Relaxed surfaces of Th3As4 (I-43d)

Miller indices refer to the conventional cell with roughly a = 8.8 Å. A slab's termination, or an adsorbate's site, needn't be the most stable one. Unless it was free, the lattice is the bulk crystal's, which may come from another functional.

A (310) slab with As6Th2 beyond the crystal's formula (As34Th23), relaxed in r2SCAN+rVV10:
57
Lattice="8.8716 0 0 -4.4358 14.0272 0 0 0 27.3669" pbc="T T F"
As -1.389 4.727 7.904
As 2.646 11.36 8.409
As 3.74 6.436 9.226
As 1.637 13.462 9.21
As 0.784 1.948 9.314
Th -2.219 7.144 9.282
Th -0.146 10.968 9.329
As 4.01 4.011 9.362
Th 1.093 4.881 9.421
As -2.99 10.134 9.497
As 0.567 7.981 9.62
Th 6.788 2.532 9.733
Th 4.594 12.975 9.887
Th 3.259 9.128 10.707
As -1.483 13.172 10.717
As -1.527 5.072 11.235
Th 2.158 1.719 11.968
Th 4.421 5.313 12.034
As 0.674 10.367 12.024
As 8.152 0.963 12.128
As 5.937 7.994 12.12
Th 1.131 13.357 12.269
As 5.078 2.308 12.378
As 1.492 4.637 12.405
As 3.744 11.643 12.388
Th -0.004 7.373 12.602
Th -2.245 10.848 12.682
As 2.905 7.608 13.354
Th 7.73 3.507 13.683
As -1.531 13.432 14.013
Th 2.191 10.192 14.685
Th 4.432 13.668 14.765
As 1.492 2.376 14.962
As 5.078 4.705 14.989
As -0.692 9.397 14.979
Th 5.567 7.684 15.098
As -0.72 6.05 15.239
As 1.502 13.047 15.247
Th 4.421 1.7 15.333
As 5.109 10.674 15.343
Th 2.158 5.295 15.399
As 7.345 1.941 16.132
As 2.952 7.868 16.65
Th -1.177 11.913 16.66
Th 0.158 8.066 17.48
Th 6.788 4.482 17.633
As -3.869 13.06 17.747
Th 1.093 2.133 17.946
As 1.446 10.906 17.87
As 4.01 3.003 18.005
Th 4.289 10.072 18.037
As 3.74 0.577 18.14
As 0.784 5.065 18.053
Th 2.216 13.897 18.085
As 6.072 7.579 18.156
As -1.79 9.681 18.958
As 7.483 2.287 19.463

A (310) slab with As6Th2 beyond the crystal's formula (As34Th23), relaxed in r2SCAN+rVV10:
57
Lattice="8.8716 0 0 -4.4358 14.0272 0 0 0 27.3669" pbc="T T F"
As -1.351 4.742 7.896
As 2.651 11.345 8.412
As 3.746 6.387 9.232
As 1.628 13.441 9.204
Th -2.218 7.141 9.281
Th -0.145 10.96 9.334
As 0.73 1.918 9.355
As 3.945 3.937 9.412
Th 1.097 4.906 9.458
As -2.99 10.124 9.498
As 0.57 7.976 9.647
Th 6.752 2.572 9.712
Th 4.595 12.969 9.884
Th 3.259 9.115 10.713
As -1.48 13.161 10.718
As -1.535 5.078 11.237
Th 2.186 1.736 11.956
Th 4.423 5.304 12.04
As 0.678 10.363 12.03
As 8.168 0.976 12.089
As 5.94 7.99 12.122
Th 1.138 13.355 12.262
As 5.096 2.307 12.386
As 1.498 4.647 12.438
As 3.746 11.64 12.385
Th -0.001 7.368 12.624
Th -2.241 10.846 12.68
As 2.914 7.606 13.362
Th 7.744 3.507 13.683
As -1.522 13.434 14.005
Th 2.195 10.194 14.687
Th 4.435 13.672 14.743
As 1.498 2.366 14.929
As 5.096 4.707 14.981
As -0.69 9.401 14.982
Th 5.574 7.686 15.105
As 1.504 13.051 15.245
Th 4.423 1.71 15.327
As -0.703 6.038 15.278
As 5.114 10.678 15.337
Th 2.186 5.278 15.411
As 7.337 1.936 16.13
As 2.956 7.879 16.649
Th -1.177 11.925 16.654
Th 0.16 8.071 17.483
Th 6.752 4.441 17.655
As -3.865 13.065 17.72
Th 1.097 2.108 17.909
As 1.445 10.916 17.869
As 3.945 3.077 17.955
As 0.73 5.096 18.012
Th 4.291 10.08 18.033
As 3.746 0.626 18.135
Th 2.217 13.9 18.086
As 6.063 7.6 18.163
As -1.785 9.696 18.955
As 7.521 2.271 19.471

A (310) slab with As6Th beyond the crystal's formula (As66Th46), relaxed in r2SCAN+rVV10:
112
Lattice="8.8716 0 0 0 28.0544 0 0 0 27.3669" pbc="T T F"
As 7.507 4.702 7.949
As 2.65 11.255 8.412
As 7.12 25.485 8.425
As 5.028 16.021 9.14
As 1.591 13.35 9.162
As 3.742 6.356 9.267
Th 6.651 7.081 9.33
Th 8.714 10.864 9.314
As 8.255 20.666 9.288
Th 2.107 21.54 9.35
Th 4.337 25.11 9.339
As 6.073 27.559 9.256
As 0.77 1.942 9.418
As 3.952 3.906 9.469
Th 1.099 4.872 9.501
As 5.864 10.078 9.475
Th 5.798 18.892 9.487
As 4.995 21.995 9.521
As 1.46 24.344 9.51
As 8.191 17.181 9.587
As 0.57 7.929 9.659
Th 6.775 2.581 9.804
Th 4.587 12.92 9.816
Th 2.16 16.266 9.886
Th 0.167 27.11 9.969
Th 3.26 9.083 10.722
As 7.385 13.104 10.65
As 2.91 19.006 10.735
Th 7.678 23.249 10.681
As 2.989 27.257 10.771
As 7.361 5.048 11.34
Th 6.646 15.722 11.783
Th 0.042 19.276 11.83
Th 2.212 1.766 12.039
As 0.658 10.319 12.032
As 5.124 24.412 12.011
Th 4.398 5.309 12.087
As 5.943 7.975 12.146
As 3.725 14.961 12.071
As 1.54 22.032 12.111
As 8.182 1 12.252
Th 1.109 13.267 12.27
As 5.972 18.685 12.348
Th 5.588 27.423 12.333
As 3.74 11.631 12.354
As 5.111 2.316 12.535
As 1.492 4.641 12.536
As 0.698 16.276 12.451
Th 4.486 21.414 12.528
As 8.213 25.711 12.451
Th 0.005 7.36 12.655
Th 6.613 10.841 12.662
Th 2.217 24.914 12.687
As 7.381 21.618 13.278
As 2.907 7.619 13.402
Th 3.313 17.538 13.581
Th 7.748 3.502 13.785
As 7.343 13.421 13.965
As 2.945 27.477 14.089
Th 2.177 10.2 14.705
Th 4.441 13.68 14.712
Th 6.653 24.181 14.68
As 5.927 16.4 14.831
As 0.675 18.725 14.832
Th 0.05 27.682 14.838
As 5.134 4.765 14.916
As 3.777 23.384 14.916
As 1.536 2.356 15.019
As 8.176 9.41 15.013
Th 1.152 21.672 15.033
Th 5.545 7.773 15.097
As 3.746 20.041 15.115
As 1.507 13.066 15.221
As 8.161 6.079 15.296
As 5.094 10.722 15.335
Th 8.834 15.731 15.28
Th 6.648 19.274 15.328
As 5.976 27.063 15.256
As 0.688 24.683 15.356
Th 4.478 1.765 15.537
Th 2.21 5.318 15.584
As 2.926 15.993 16.027
As 7.346 2.035 16.632
Th 7.696 11.958 16.645
As 7.425 21.838 16.596
As 2.949 7.937 16.717
Th 3.243 25.846 16.686
Th 4.603 21.985 17.398
Th 6.596 4.775 17.481
Th 0.151 8.12 17.551
Th 2.339 18.46 17.563
As 5.006 13.111 17.708
As 3.755 3.86 17.78
As 0.559 27.1 17.846
Th 1.362 2.149 17.88
As 1.429 10.963 17.892
Th 5.535 16.169 17.866
As 8.388 17.135 17.898
As 5.206 19.099 17.949
As 5.895 24.751 17.857
Th 2.215 13.96 18.037
Th 8.772 23.985 18.028
Th 6.543 27.555 18.017
As 3.819 0.375 18.079
Th 4.279 10.177 18.053
As 8.178 14.685 18.1
As 1.637 21.536 18.11
As 0.593 5.019 18.227
As 6.027 7.691 18.205
As 2.684 23.61 18.942
As 7.086 9.785 18.955
As 3.072 16.339 19.418

A (310) slab with As6Th beyond the crystal's formula (As66Th46), relaxed in r2SCAN+rVV10:
112
Lattice="8.8716 0 0 0 28.0544 0 0 0 27.3669" pbc="T T F"
As 7.519 4.712 7.947
As 2.652 11.268 8.417
As 7.119 25.484 8.425
As 5.001 16.018 9.133
As 1.584 13.357 9.164
As 3.745 6.35 9.257
Th 6.65 7.092 9.325
Th 8.716 10.871 9.315
As 8.253 20.659 9.279
Th 4.336 25.104 9.338
As 6.072 27.556 9.254
As 0.754 1.94 9.426
Th 2.108 21.531 9.357
As 3.939 3.895 9.468
Th 1.102 4.887 9.51
As 5.864 10.081 9.474
Th 5.795 18.875 9.486
As 4.998 21.995 9.527
As 1.46 24.339 9.515
As 8.229 17.257 9.616
As 0.572 7.939 9.658
Th 6.765 2.587 9.798
Th 4.586 12.944 9.82
Th 2.155 16.271 9.9
Th 0.168 27.106 9.965
Th 3.259 9.088 10.72
As 7.383 13.107 10.657
Th 7.678 23.244 10.681
As 2.919 19.018 10.769
As 2.989 27.254 10.77
As 7.355 5.059 11.33
Th 6.647 15.738 11.779
Th 0.046 19.281 11.843
Th 2.215 1.769 12.036
As 0.659 10.322 12.033
As 5.123 24.41 12.011
Th 4.396 5.307 12.08
As 5.943 7.977 12.138
As 3.734 14.957 12.078
As 1.541 22.037 12.117
As 8.186 1.002 12.236
Th 1.112 13.273 12.276
Th 5.588 27.42 12.329
As 3.74 11.632 12.355
As 5.973 18.683 12.356
As 8.211 25.713 12.448
As 5.114 2.32 12.522
As 1.49 4.645 12.538
As 0.695 16.277 12.47
Th 4.485 21.407 12.529
Th 0.006 7.364 12.657
Th 6.613 10.843 12.662
Th 2.217 24.913 12.688
As 7.381 21.617 13.281
As 2.91 7.619 13.398
Th 3.313 17.538 13.59
Th 7.749 3.503 13.777
As 7.346 13.422 13.969
As 2.945 27.479 14.086
Th 2.177 10.198 14.705
Th 4.442 13.677 14.71
Th 6.653 24.182 14.679
As 5.926 16.396 14.828
As 0.679 18.721 14.844
Th 0.05 27.689 14.838
As 5.131 4.764 14.897
As 3.776 23.383 14.919
As 1.538 2.357 15.011
As 8.176 9.409 15.012
Th 1.152 21.675 15.038
Th 5.548 7.767 15.091
As 3.75 20.038 15.13
As 1.507 13.064 15.228
As 8.17 6.084 15.289
As 5.095 10.718 15.334
Th 8.832 15.733 15.287
Th 6.651 19.272 15.331
As 5.977 27.059 15.25
As 0.687 24.685 15.356
Th 4.482 1.759 15.524
Th 2.212 5.303 15.588
As 2.919 15.982 16.037
As 7.355 2.023 16.598
Th 7.694 11.953 16.647
As 7.424 21.842 16.597
As 2.947 7.933 16.71
Th 3.242 25.851 16.686
Th 4.604 21.989 17.402
Th 6.591 4.77 17.467
Th 0.15 8.097 17.546
Th 2.329 18.454 17.568
As 5.008 13.102 17.709
As 3.793 3.783 17.75
As 0.563 27.1 17.84
Th 1.359 2.166 17.881
As 1.429 10.959 17.893
Th 5.538 16.154 17.857
As 8.375 17.146 17.899
As 5.189 19.1 17.941
As 5.896 24.757 17.852
Th 2.214 13.949 18.042
Th 8.771 23.991 18.029
Th 6.544 27.564 18.009
As 3.818 0.382 18.088
Th 4.28 10.169 18.052
As 8.181 14.691 18.109
As 1.636 21.539 18.113
As 0.565 5.023 18.234
As 6.02 7.683 18.203
As 7.088 9.772 18.95
As 2.683 23.612 18.942
As 3.083 16.329 19.42

A (310) slab with As6Th2 beyond the crystal's formula (As34Th23), relaxed in r2SCAN+rVV10:
57
Lattice="8.8716 0 0 -4.4358 14.0272 0 0 0 29.2948" pbc="T T F"
As 4.421 12.422 8.588
As 2.66 2.972 9.383
Th -0.16 2.591 10.231
As 1.583 5.034 10.175
As 5.014 7.598 10.211
As -0.67 12.221 10.293
Th 2.09 13.008 10.252
Th -3.16 10.51 10.431
As 5.867 1.847 10.462
As -0.681 8.795 10.618
As -3.86 13.656 10.617
Th 4.584 4.614 10.85
Th 2.13 7.918 10.957
Th 3.26 0.783 11.688
As -1.472 4.756 11.678
As 2.901 10.607 11.923
Th -2.209 7.36 12.848
As 0.64 1.899 12.939
Th -0.023 10.891 12.858
As 3.718 6.591 13.123
As 1.521 13.61 13.094
Th 1.099 4.878 13.298
As 3.758 3.278 13.382
As -2.942 10.261 13.413
Th 6.619 2.455 13.633
As 0.69 7.87 13.552
Th 4.428 12.933 13.551
As -1.534 13.214 14.289
Th 3.307 9.118 14.647
As -1.534 5.021 15.006
Th 2.183 1.753 15.662
Th 4.428 5.302 15.744
As 0.69 10.366 15.743
As 8.194 0.93 15.912
As 5.93 7.974 15.882
Th 1.099 13.358 15.997
As 1.521 4.625 16.2
As 3.718 11.645 16.172
As 5.076 2.309 16.356
Th -0.023 7.345 16.436
Th -2.209 10.875 16.447
As 2.901 7.628 17.372
Th 7.695 3.425 17.607
As -1.472 13.479 17.617
Th 2.13 10.317 18.338
Th -4.288 13.621 18.445
As 5.011 4.579 18.677
As -0.681 9.44 18.676
As 1.431 2.361 18.832
Th 5.711 7.725 18.864
Th 2.09 5.228 19.043
As -0.67 6.014 19.002
Th 4.276 1.618 19.064
As 5.014 10.638 19.084
As 1.583 13.202 19.12
As 7.096 1.237 19.911
As 4.421 5.814 20.706

A (310) slab with As10Th beyond the crystal's formula (As70Th46), relaxed in r2SCAN+rVV10:
116
Lattice="8.8716 0 0 0 28.0544 0 0 0 29.1221" pbc="T T F"
As 3.618 3.591 8.662
As 3.072 7.682 8.706
As 7.515 21.524 8.813
As 7.086 14.191 9.291
As 2.626 0.065 9.377
As 1.764 2.33 9.979
As 5.311 4.728 10.004
As 8.18 9.179 10.097
Th 2.204 10.024 10.132
As 6.076 16.29 10.101
Th 4.292 13.807 10.205
As 0.807 18.775 10.216
As 3.758 23.258 10.158
Th 6.673 23.902 10.212
Th 8.726 27.632 10.215
As 8.307 6.716 10.271
Th 5.5 7.815 10.268
As 1.435 12.981 10.345
As 4.05 20.837 10.301
Th 1.129 21.68 10.345
As 5.901 26.879 10.346
Th 2.269 5.542 10.513
As 5.011 10.837 10.492
As 0.599 24.756 10.531
Th 4.747 1.659 10.679
Th 6.814 19.352 10.663
Th 0.163 15.794 10.778
As 7.538 1.902 11.507
Th 7.692 11.947 11.576
As 2.959 15.988 11.61
Th 3.301 25.926 11.642
As 2.911 7.944 12.085
As 7.394 21.881 12.183
Th 6.645 4.551 12.725
As 3.815 3.778 12.914
Th 8.853 8.123 12.893
As 5.11 13.182 12.903
Th 2.169 18.543 12.878
As 0.732 27.187 12.916
As 1.492 10.815 12.981
As 8.158 17.798 13.044
Th 4.453 22.134 12.98
Th 1.255 2.147 13.061
As 5.988 24.808 13.063
As 3.821 0.416 13.245
As 0.688 5.108 13.221
Th 5.571 16.161 13.162
As 5.935 7.452 13.256
As 8.178 14.444 13.268
As 5.096 19.135 13.296
As 1.533 21.464 13.346
Th 4.432 10.199 13.476
Th 0.059 24.179 13.536
Th 2.193 13.659 13.559
Th 6.696 27.665 13.57
As 7.344 10.419 14.213
As 2.961 24.425 14.314
Th 3.337 6.32 14.491
Th 7.773 20.332 14.631
As 7.397 2.227 14.808
As 2.908 16.233 14.909
Th 4.495 2.473 15.586
Th 6.628 12.993 15.563
Th 8.867 16.452 15.646
Th 2.26 27.041 15.552
As 5.969 5.188 15.776
As 0.66 7.517 15.826
As 3.742 12.208 15.854
As 1.499 19.2 15.866
As 5.123 21.544 15.901
As 8.257 26.236 15.877
Th 1.136 10.49 15.96
As 1.553 1.843 16.059
Th 0.018 4.517 16.142
As 3.722 8.853 16.078
As 5.927 15.837 16.141
Th 5.691 24.504 16.061
Th 6.604 8.109 16.244
As 0.675 13.47 16.219
Th 4.417 18.529 16.229
As 8.25 22.873 16.208
As 5.168 27.519 16.206
Th 2.209 22.101 16.397
As 2.958 4.771 16.939
As 7.347 18.708 17.037
Th 7.737 0.726 17.48
As 7.394 10.664 17.512
Th 3.256 14.705 17.546
As 3.102 24.75 17.615
Th 4.599 10.858 18.344
Th 0.312 24.993 18.443
Th 2.378 7.3 18.459
As 5.035 1.896 18.591
As 0.575 15.815 18.631
Th 6.705 21.11 18.609
Th 5.565 4.972 18.777
As 8.486 5.814 18.821
As 5.87 13.67 18.777
As 1.466 27.827 18.776
Th 2.238 2.75 18.91
As 5.243 7.876 18.906
Th 8.728 12.845 18.917
Th 1.064 18.837 18.854
As 3.871 19.935 18.851
Th 4.29 27.074 18.907
As 8.194 3.394 18.964
As 1.64 10.362 19.021
Th 6.639 16.628 18.99
As 3.744 17.473 19.025
As 0.875 21.924 19.118
As 6.199 24.322 19.143
As 7.061 26.587 19.745
As 2.65 12.461 19.831
As 3.079 5.128 20.309
As 7.508 18.969 20.416
As 8.053 23.061 20.46

A (310) slab with As10Th beyond the crystal's formula (As70Th46), relaxed in r2SCAN+rVV10:
116
Lattice="8.8716 0 0 0 28.0544 0 0 0 29.1221" pbc="T T F"
As 3.615 3.591 8.657
As 3.078 7.681 8.713
As 7.547 21.537 8.812
As 7.095 14.191 9.295
As 2.617 0.064 9.379
As 1.757 2.329 9.975
As 5.307 4.723 10.003
As 8.188 9.181 10.091
Th 2.211 10.029 10.136
As 6.073 16.284 10.1
Th 4.3 13.808 10.209
As 0.777 18.751 10.244
As 3.757 23.216 10.169
Th 6.665 23.896 10.204
Th 8.718 27.626 10.218
As 8.314 6.717 10.265
Th 5.511 7.815 10.272
As 5.891 26.874 10.345
As 1.443 12.98 10.35
As 3.991 20.77 10.353
Th 1.131 21.698 10.374
Th 2.27 5.535 10.522
As 5.02 10.835 10.499
As 0.595 24.757 10.543
Th 6.793 19.381 10.648
Th 4.74 1.656 10.679
Th 0.172 15.803 10.779
As 7.531 1.899 11.503
Th 7.699 11.949 11.58
As 2.968 15.983 11.619
Th 3.292 25.913 11.643
As 2.92 7.941 12.081
As 7.376 21.89 12.184
Th 6.643 4.549 12.726
As 3.806 3.778 12.904
Th 8.858 8.124 12.888
As 5.122 13.182 12.905
Th 2.188 18.563 12.871
As 0.725 27.185 12.918
As 1.502 10.813 12.982
As 8.175 17.805 13.03
Th 4.447 22.125 12.987
Th 1.246 2.145 13.06
As 5.977 24.808 13.059
As 3.81 0.411 13.241
As 0.687 5.108 13.212
Th 5.583 16.164 13.162
As 5.941 7.454 13.255
As 8.189 14.447 13.271
As 5.11 19.135 13.312
As 1.532 21.473 13.381
Th 4.445 10.196 13.482
Th 0.046 24.179 13.548
Th 2.204 13.658 13.559
Th 6.688 27.664 13.57
As 7.356 10.417 14.214
As 2.957 24.425 14.318
Th 3.341 6.32 14.497
Th 7.776 20.332 14.625
As 7.393 2.226 14.804
As 2.92 16.235 14.908
Th 4.481 2.473 15.574
Th 6.639 12.994 15.563
Th 0.009 16.455 15.64
Th 2.252 27.042 15.552
As 5.968 5.179 15.741
As 0.674 7.517 15.81
As 3.753 12.205 15.851
As 1.505 19.198 15.867
As 5.123 21.544 15.91
As 8.246 26.241 15.881
Th 1.147 10.488 15.96
As 1.542 1.844 16.063
Th 0.011 4.527 16.135
As 3.74 8.847 16.092
As 5.938 15.839 16.14
Th 5.682 24.507 16.063
As 0.686 13.47 16.217
Th 4.422 18.528 16.234
As 8.242 22.874 16.218
As 5.161 27.521 16.204
Th 6.624 8.089 16.251
Th 2.208 22.102 16.396
As 2.94 4.762 16.938
As 7.356 18.711 17.041
Th 7.728 0.739 17.479
As 7.404 10.669 17.503
Th 3.263 14.702 17.542
As 3.096 24.753 17.619
Th 4.608 10.849 18.343
Th 0.304 24.996 18.443
Th 2.357 7.27 18.474
As 5.03 1.895 18.579
As 0.584 15.817 18.623
Th 6.706 21.117 18.6
Th 5.566 4.954 18.748
As 8.427 5.881 18.769
As 5.878 13.671 18.772
As 1.455 27.833 18.777
Th 2.229 2.756 18.918
As 5.213 7.901 18.879
Th 8.735 12.844 18.913
Th 1.075 18.837 18.85
As 3.878 19.934 18.857
Th 4.282 27.08 18.904
As 8.193 3.436 18.953
As 1.637 10.367 19.022
Th 6.647 16.622 18.986
As 3.752 17.471 19.031
As 0.871 21.929 19.119
As 6.192 24.323 19.147
As 7.053 26.588 19.743
As 2.659 12.46 19.827
As 3.111 5.114 20.31
As 7.514 18.971 20.409
As 8.051 23.06 20.465

A (310) slab with As6 beyond the crystal's formula (As70Th48), relaxed in r2SCAN+rVV10:
118
Lattice="8.8716 0 0 0 28.0544 0 0 0 29.9996" pbc="T T F"
As 6.448 0.658 8.989
As 7.562 21.461 9.172
Th 7.678 3.312 9.723
As 2.981 7.54 9.717
As 7.156 14.253 9.74
As 2.638 27.997 9.719
As 1.528 2.24 10.45
As 5.153 4.554 10.393
As 3.765 23.179 10.513
Th 6.685 23.8 10.497
As 8.271 9.402 10.613
Th 2.167 10.282 10.605
As 6.11 16.328 10.573
Th 8.764 27.644 10.588
Th 4.377 13.869 10.668
As 0.802 18.74 10.721
As 3.987 20.71 10.749
Th 1.155 21.661 10.743
As 5.893 26.922 10.736
Th 5.79 7.671 10.757
As 1.495 13.121 10.808
As 8.287 5.906 10.923
As 5.065 10.79 10.901
As 0.571 24.719 10.904
Th 4.509 1.671 11.133
Th 6.815 19.371 11.085
Th 2.299 5.028 11.212
Th 0.211 15.869 11.272
Th 7.729 12.011 12
Th 3.234 25.904 11.973
As 3.03 16.018 12.096
As 7.377 1.892 12.17
As 2.979 7.825 12.163
As 7.395 21.88 12.579
Th 0.028 8.056 13.158
Th 6.652 4.523 13.301
As 5.176 13.205 13.348
Th 2.245 18.587 13.336
Th 4.449 22.128 13.32
As 5.954 24.893 13.311
As 0.674 27.18 13.349
As 1.577 10.794 13.413
As 3.783 3.686 13.456
As 8.223 17.836 13.567
As 3.728 0.374 13.7
Th 1.14 2.077 13.656
As 5.994 7.434 13.669
Th 5.631 16.201 13.656
As 0.74 5.059 13.83
Th 4.538 10.22 13.846
As 8.255 14.489 13.766
As 5.145 19.158 13.816
As 1.517 21.485 13.768
Th 0.003 24.217 13.87
Th 2.257 13.68 14.003
Th 6.632 27.715 14.033
As 7.421 10.382 14.602
As 2.918 24.43 14.612
Th 3.33 6.297 14.963
Th 7.766 20.355 15.036
As 7.354 2.222 15.387
As 2.985 16.27 15.397
Th 6.693 12.972 15.997
Th 2.196 26.991 15.966
Th 4.439 2.435 16.13
As 5.953 5.166 16.232
As 0.709 7.493 16.184
As 3.819 12.162 16.234
Th 0.102 16.432 16.154
As 5.176 21.593 16.17
Th 1.195 10.451 16.344
As 1.559 19.218 16.331
Th 5.576 24.575 16.343
As 8.164 26.277 16.3
As 3.787 8.816 16.432
As 8.218 22.965 16.544
As 6.013 15.858 16.587
As 1.519 1.759 16.688
Th 0.013 4.523 16.68
Th 6.68 8.065 16.664
As 0.74 13.447 16.652
Th 2.216 22.129 16.699
As 5.11 27.526 16.651
Th 4.464 18.595 16.841
As 2.959 4.772 17.421
As 7.415 18.826 17.837
As 2.941 24.76 17.829
As 7.465 10.634 17.903
Th 7.67 0.748 18.026
Th 3.293 14.641 18
Th 4.647 10.783 18.727
Th 6.734 21.624 18.787
Th 2.379 7.281 18.914
Th 0.074 24.981 18.867
As 5.006 1.932 19.096
As 0.629 15.861 19.098
As 3.851 20.746 19.077
As 5.93 13.531 19.192
Th 1.354 18.981 19.242
Th 5.591 4.99 19.256
As 8.423 5.942 19.25
As 5.238 7.911 19.278
Th 8.813 12.783 19.331
As 1.458 27.785 19.264
As 1.674 10.323 19.427
Th 6.602 16.369 19.394
As 3.835 17.25 19.386
Th 4.328 27.062 19.412
Th 2.249 2.852 19.503
As 8.201 3.472 19.487
As 5.964 24.411 19.55
As 0.717 22.097 19.607
As 2.72 12.398 20.26
As 7.416 19.111 20.282
Th 3.242 23.34 20.277
As 7.074 26.709 20.28
As 3.126 5.19 20.827
As 2.012 25.994 21.01

A (310) slab with As6 beyond the crystal's formula (As70Th48, net moment 1.9 μB), relaxed in r2SCAN+rVV10:
118
Lattice="8.8716 0 0 0 28.0544 0 0 0 29.9996" pbc="T T F"
As 6.452 0.646 8.996
As 7.569 21.457 9.178
Th 7.683 3.306 9.721
As 2.977 7.548 9.713
As 7.153 14.26 9.739
As 2.674 27.902 9.73
As 1.521 2.266 10.44
As 5.151 4.552 10.39
As 3.773 23.169 10.514
Th 6.691 23.796 10.502
As 8.267 9.409 10.61
Th 2.162 10.289 10.601
As 6.108 16.332 10.576
Th 8.791 27.642 10.583
Th 4.375 13.873 10.669
As 0.804 18.74 10.729
As 5.919 26.918 10.745
Th 5.788 7.672 10.75
As 1.492 13.127 10.808
As 3.991 20.707 10.752
Th 1.158 21.659 10.751
As 8.278 5.911 10.916
As 5.062 10.797 10.897
As 0.572 24.708 10.922
Th 4.493 1.658 11.121
Th 6.817 19.371 11.09
Th 2.294 5.033 11.205
Th 0.209 15.872 11.276
Th 7.727 12.016 11.997
Th 3.244 25.892 11.971
As 3.028 16.02 12.099
As 7.376 1.888 12.162
As 2.976 7.831 12.155
As 7.391 21.877 12.588
Th 0.022 8.062 13.152
Th 6.647 4.521 13.291
As 5.173 13.208 13.348
Th 2.24 18.584 13.346
Th 4.446 22.124 13.326
As 5.957 24.891 13.318
As 3.778 3.687 13.445
As 1.574 10.798 13.409
As 0.676 27.18 13.351
Th 1.137 2.079 13.648
As 8.219 17.836 13.576
As 3.729 0.375 13.699
As 5.991 7.435 13.661
Th 5.629 16.202 13.661
As 0.735 5.061 13.823
Th 4.535 10.223 13.839
As 8.252 14.49 13.769
As 5.141 19.156 13.824
As 1.513 21.481 13.776
Th 0.004 24.216 13.879
Th 2.255 13.681 14.003
Th 6.635 27.717 14.031
As 7.418 10.385 14.597
As 2.918 24.423 14.621
Th 3.326 6.296 14.954
Th 7.762 20.355 15.045
As 7.353 2.229 15.379
As 2.982 16.267 15.403
Th 6.69 12.97 15.997
Th 2.199 26.99 15.969
Th 4.44 2.436 16.121
As 5.949 5.171 16.223
As 0.705 7.496 16.176
As 3.816 12.162 16.231
Th 0.1 16.428 16.161
As 5.17 21.591 16.177
Th 1.193 10.45 16.339
As 1.555 19.216 16.339
As 8.165 26.276 16.3
As 3.783 8.816 16.423
Th 5.573 24.573 16.351
As 6.01 15.854 16.591
As 8.213 22.965 16.555
As 5.112 27.527 16.649
As 1.521 1.76 16.682
Th 0.01 4.527 16.674
Th 6.676 8.068 16.653
As 0.737 13.444 16.652
Th 2.211 22.131 16.709
Th 4.458 18.59 16.848
As 2.956 4.775 17.412
As 7.412 18.82 17.844
As 2.94 24.763 17.837
As 7.464 10.631 17.901
Th 7.679 0.759 18.028
Th 3.291 14.636 18.002
Th 4.645 10.78 18.723
Th 6.729 21.619 18.795
Th 2.381 7.28 18.909
Th 0.058 24.994 18.879
As 5.008 1.944 19.078
As 0.626 15.855 19.103
As 3.843 20.741 19.083
Th 5.594 4.992 19.249
As 8.427 5.945 19.248
As 5.928 13.525 19.192
Th 1.352 18.98 19.249
As 5.24 7.912 19.27
Th 8.811 12.778 19.331
As 1.483 27.788 19.254
As 1.672 10.32 19.423
Th 6.598 16.363 19.399
As 3.831 17.242 19.39
Th 4.355 27.064 19.417
Th 2.256 2.855 19.498
As 8.209 3.483 19.485
As 0.715 22.099 19.61
As 5.956 24.386 19.559
As 2.718 12.392 20.26
As 7.412 19.104 20.286
Th 3.247 23.346 20.279
As 7.11 26.804 20.27
As 3.134 5.195 20.822
As 2.016 26.006 21.004
